Relaxed surfaces of TlPO4 (Cmcm)

Miller indices refer to the conventional cell with roughly a = 5.4 Å, b = 8.1 Å, c = 7.1 Å. A slab's termination, or an adsorbate's site, needn't be the most stable one. Unless it was free, the lattice is the bulk crystal's, which may come from another functional.

A (112) slab (32 O, 8 P and 8 Tl atoms), relaxed in r2SCAN+rVV10:
48
Lattice="4.8302 0 0 -1.2791 11.4573 0 0 0 26.1458" pbc="T T F"
O -1.027 9.451 7.079
O 4.181 5.044 8.333
P 3.294 10.113 8.289
O 1.765 10.418 8.327
O 3.17 2.759 8.423
O 0.335 0.011 8.815
Tl 2.307 0.865 8.923
Tl 3.662 6.902 9.13
P 4.002 3.76 9.251
O 3.514 9.019 9.496
O 0.532 3.145 9.607
O 1.538 6.719 9.865
O 3.314 4.293 10.522
O 2.522 1.399 11.125
P 1.106 6.944 11.326
O -0.434 7.188 11.265
O 0.466 10.531 11.38
Tl 1.626 3.471 11.546
Tl 3.548 9.285 11.744
O 1.738 8.125 12.039
P 2.444 0.196 12.135
O 1.325 5.663 12.176
O 2.616 11.214 12.476
O -0.026 2.812 12.73
O 1.801 0.711 13.416
O 2.711 3.765 13.67
P 4.162 3.326 14.011
O -0.828 9.316 13.97
O 3.589 6.854 14.107
Tl 1.778 5.695 14.401
Tl 0.15 0.052 14.6
O 0.03 4.448 14.766
P -0.61 8.035 14.82
O 0.93 7.791 14.88
O 4.083 2.123 15.021
O 2.012 10.686 15.624
O 3.789 8.261 16.281
O 1.243 0.377 16.539
O 1.813 5.96 16.649
P 1.324 11.22 16.895
Tl 1.664 8.078 17.016
Tl 4.299 2.658 17.223
O 1.44 3.511 17.331
O 3.436 0.763 17.723
O 3.561 4.562 17.819
O 1.145 9.936 17.813
P 2.032 4.867 17.857
O 1.524 5.528 19.067

A (111) slab (48 O, 12 P and 12 Tl atoms), relaxed in r2SCAN+rVV10:
72
Lattice="8.5958 0 0 -1.9954 9.452 0 0 0 25.7929" pbc="T T F"
O 4.23 8.252 7.232
O 5.583 2.909 7.516
Tl 6.03 9.134 7.975
O -0.101 1.702 8.086
O 3.381 4.041 8.082
O 2.027 8.886 8.228
O 6.777 7.09 8.31
P 3.393 8.288 8.538
P 4.74 3.468 8.582
O -0.023 4.025 8.97
Tl 1.861 5.121 9.1
O 3.334 6.896 9.197
P 0.158 2.561 9.356
O 0.544 6.816 9.39
Tl 2.874 0.717 9.507
O 5.525 4.498 9.462
P -0.877 7.303 9.516
O 4.26 9.197 9.497
O -0.853 8.884 9.624
O 4.36 2.315 9.654
O 1.606 2.4 9.856
O 7.873 2.148 10.574
Tl 4.881 5.917 10.829
O 7.044 6.778 10.808
Tl 5.831 1.332 10.973
O 2.86 4.833 11.12
O 3.944 0.086 11.417
O 4.358 7.623 11.992
O 0.619 5.118 12.14
O 1.637 0.436 12.232
O 5.248 2.93 12.29
P 2.069 4.715 12.449
P 3.036 0.031 12.684
O 7.076 0.462 12.657
Tl 0.235 1.95 12.809
O 2.064 3.234 12.925
O 5.987 5.217 12.868
Tl -0.779 6.501 12.984
O 0.976 7.989 13.136
P 5.015 8.419 13.109
P 5.982 3.736 13.344
O 2.804 5.521 13.503
O 6.414 8.015 13.561
O 7.433 3.333 13.653
O 3.693 0.828 13.801
O 4.107 8.365 14.376
O 5.192 3.618 14.673
Tl 2.22 7.119 14.82
O 1.008 1.673 14.985
Tl 3.171 2.534 14.964
O 0.178 6.303 15.219
O 6.445 6.051 15.937
O 3.692 6.136 16.139
O -1.686 9.019 16.169
P 0.333 1.148 16.277
O 2.526 3.953 16.331
Tl 5.177 7.734 16.286
O 1.796 8.706 16.296
O 7.507 1.634 16.402
P -0.703 5.89 16.437
O 4.718 1.555 16.596
Tl 6.19 3.33 16.693
O -0.522 4.426 16.823
P 3.311 4.983 17.211
P 4.659 0.163 17.255
O 1.274 1.361 17.483
O 4.029 9.017 17.565
O 4.671 4.41 17.711
O -0.443 6.749 17.707
Tl 0.026 8.769 17.818
O 2.468 5.542 18.277
O 3.821 0.199 18.561

A (011) slab (32 O, 8 P and 8 Tl atoms), relaxed in r2SCAN+rVV10:
48
Lattice="5.4322 0 0 0 10.6944 0 0 0 24.7367" pbc="T T F"
O 0 5.105 7.103
O 1.263 1.632 7.236
O 4.169 1.632 7.236
O 0 10.177 7.464
P 0 1.013 7.851
Tl 2.716 2.745 8.363
P 0 5.084 8.567
Tl 0 8.435 8.588
O 1.281 4.391 9.216
O 4.152 4.391 9.216
O 0 6.512 9.29
O 0 1.317 9.363
O 2.716 7.333 9.894
O 1.453 9.466 9.965
O 3.98 9.466 9.965
O 2.716 1.701 10.29
P 2.716 8.739 10.506
Tl 2.716 5.338 10.755
Tl 0 0.227 11.134
P 2.716 2.111 11.756
O 2.716 3.606 12.032
O 2.716 8.883 12.019
O 1.261 6.243 12.315
O 4.171 6.243 12.315
O 1.455 1.468 12.422
O 3.977 1.468 12.422
O 0 4.105 12.705
O 0 9.523 12.717
P 0 5.6 12.981
Tl 2.716 7.484 13.603
Tl 0 2.373 13.982
P 0 9.667 14.231
O 0 6.01 14.446
O 0 0.378 14.843
O 1.264 8.94 14.772
O 4.169 8.94 14.772
O 2.716 1.199 15.447
O 2.716 6.394 15.374
O 1.435 3.32 15.52
O 3.997 3.32 15.52
Tl 2.716 9.971 16.149
P 2.716 2.627 16.17
Tl 0 4.966 16.374
P 2.716 6.698 16.886
O 2.716 8.229 17.273
O 1.453 6.079 17.501
O 3.979 6.079 17.501
O 2.716 2.606 17.634
